Relaxed crystal structures

LaLu3S6 (P21/m), relaxed in r2SCAN:
{"group": "P2_1/m", "cell": {"a": 10.968, "b": 3.946, "c": 11.206, "beta": 109.06}, "sites": [["La", "2e", 0.0523, 0.25, 0.1973], ["Lu", "2e", 0.1614, 0.25, 0.5889], ["Lu", "2e", 0.4468, 0.25, 0.3342], ["Lu", "2e", 0.6783, 0.25, 0.0002], ["S", "2e", 0.1234, 0.25, 0.9639], ["S", "2e", 0.3915, 0.25, 0.5555], ["S", "2e", 0.4778, 0.25, 0.1114], ["S", "2e", 0.7267, 0.25, 0.7685], ["S", "2e", 0.7994, 0.25, 0.2513], ["S", "2e", 0.9184, 0.25, 0.5894]]}

LaSBr (P21/c), relaxed in r2SCAN:
{"group": "P2_1/c", "cell": {"a": 7.207, "b": 7.21, "c": 7.058, "beta": 99.71}, "sites": [["La", "4e", 0.3164, 0.0327, 0.2107], ["Br", "4e", 0.0848, 0.3844, 0.2875], ["S", "4e", 0.4524, 0.7575, 0.4917]]}

LaSCl (P21/c), relaxed in r2SCAN:
{"group": "P2_1/c", "cell": {"a": 7.092, "b": 7.012, "c": 7.144, "beta": 101.57}, "sites": [["La", "4e", 0.3081, 0.0387, 0.2077], ["Cl", "4e", 0.0551, 0.3183, 0.3494], ["S", "4e", 0.4477, 0.7535, 0.4883]]}

LuSBr (P21/c), relaxed in r2SCAN:
{"group": "P2_1/c", "cell": {"a": 6.643, "b": 6.745, "c": 6.69, "beta": 99.22}, "sites": [["Lu", "4e", 0.3226, 0.0371, 0.2074], ["Br", "4e", 0.0792, 0.3722, 0.2989], ["S", "4e", 0.4425, 0.7621, 0.4926]]}

LuSF (P4/nmm), relaxed in r2SCAN:
{"group": "P4/nmm", "origin": 2, "cell": {"a": 3.686, "c": 6.762}, "sites": [["Lu", "2c", 0.25, 0.25, 0.228], ["S", "2c", 0.25, 0.25, 0.6443], ["F", "2a", 0.75, 0.25, 0]]}

LaAuS2 (P63/mmc), relaxed in r2SCAN:
{"group": "P6_3/mmc", "cell": {"a": 4.453, "c": 14.524}, "sites": [["La", "2a", 0, 0, 0], ["Au", "2c", "1/3", "2/3", 0.25], ["S", "4f", "1/3", "2/3", 0.093]]}

LaAuS2 (P21/c), relaxed in r2SCAN:
{"group": "P2_1/c", "cell": {"a": 7.655, "b": 7.982, "c": 7.864, "beta": 115.09}, "sites": [["La", "4e", 0.7402, 0.8846, 0.7643], ["Au", "4e", 0.7109, 0.4061, 0.6488], ["S", "4e", 0.5104, 0.1835, 0.6334], ["S", "4e", 0.9376, 0.6099, 0.6791]]}

LuAuS2 (P21/c), relaxed in r2SCAN:
{"group": "P2_1/c", "cell": {"a": 7.342, "b": 7.554, "c": 7.3, "beta": 117.05}, "sites": [["Lu", "4e", 0.7457, 0.8839, 0.7672], ["Au", "4e", 0.7059, 0.4032, 0.6487], ["S", "4e", 0.4934, 0.1704, 0.6421], ["S", "4e", 0.9502, 0.6151, 0.6874]]}

AgLuS2 (P21/c), relaxed in r2SCAN:
{"group": "P2_1/c", "cell": {"a": 7.52, "b": 7.518, "c": 7.192, "beta": 121.99}, "sites": [["Lu", "4e", 0.7527, 0.8735, 0.7569], ["Ag", "4e", 0.7052, 0.367, 0.6382], ["S", "4e", 0.4846, 0.1418, 0.6839], ["S", "4e", 0.9596, 0.6093, 0.6982]]}

Ag2LaLuS4 (Pc), relaxed in r2SCAN:
{"group": "Pc", "cell": {"a": 7.747, "b": 7.736, "c": 7.433, "beta": 121.62}, "sites": [["La", "2a", 0.751, 0.6284, 0.755], ["Lu", "2a", 0.2501, 0.8801, 0.2446], ["Ag", "2a", 0.714, 0.1164, 0.6505], ["Ag", "2a", 0.2983, 0.3795, 0.3811], ["S", "2a", 0.484, 0.9114, 0.6745], ["S", "2a", 0.4835, 0.601, 0.3036], ["S", "2a", 0.9633, 0.34, 0.7088], ["S", "2a", 0.0588, 0.137, 0.312]]}

Ag2LaLuS4 (P-1), relaxed in r2SCAN:
{"group": "P-1", "cell": {"a": 7.768, "b": 7.725, "c": 7.487, "alpha": 88.5, "beta": 122.74, "gamma": 90.01}, "sites": [["La", "2i", 0.7586, 0.8639, 0.7578], ["Lu", "2i", 0.2554, 0.3754, 0.7438], ["Ag", "2i", 0.7116, 0.3613, 0.6209], ["Ag", "2i", 0.3007, 0.8685, 0.8759], ["S", "2i", 0.5039, 0.1653, 0.6955], ["S", "2i", 0.4993, 0.6466, 0.8212], ["S", "2i", 0.9601, 0.5924, 0.687], ["S", "2i", 0.054, 0.1099, 0.7865]]}

Ag2LaLuS4 (P21), relaxed in r2SCAN:
{"group": "P2_1", "cell": {"a": 7.729, "b": 7.698, "c": 7.594, "beta": 121.34}, "sites": [["La", "2a", 0.7511, 0.871, 0.5095], ["Lu", "2a", 0.251, 0.1277, 0.9975], ["Ag", "2a", 0.6944, 0.3789, 0.3698], ["Ag", "2a", 0.282, 0.6255, 0.0805], ["S", "2a", 0.4871, 0.1553, 0.4063], ["S", "2a", 0.4962, 0.8451, 0.0577], ["S", "2a", 0.9378, 0.6058, 0.412], ["S", "2a", 0.0405, 0.4007, 0.0338]]}
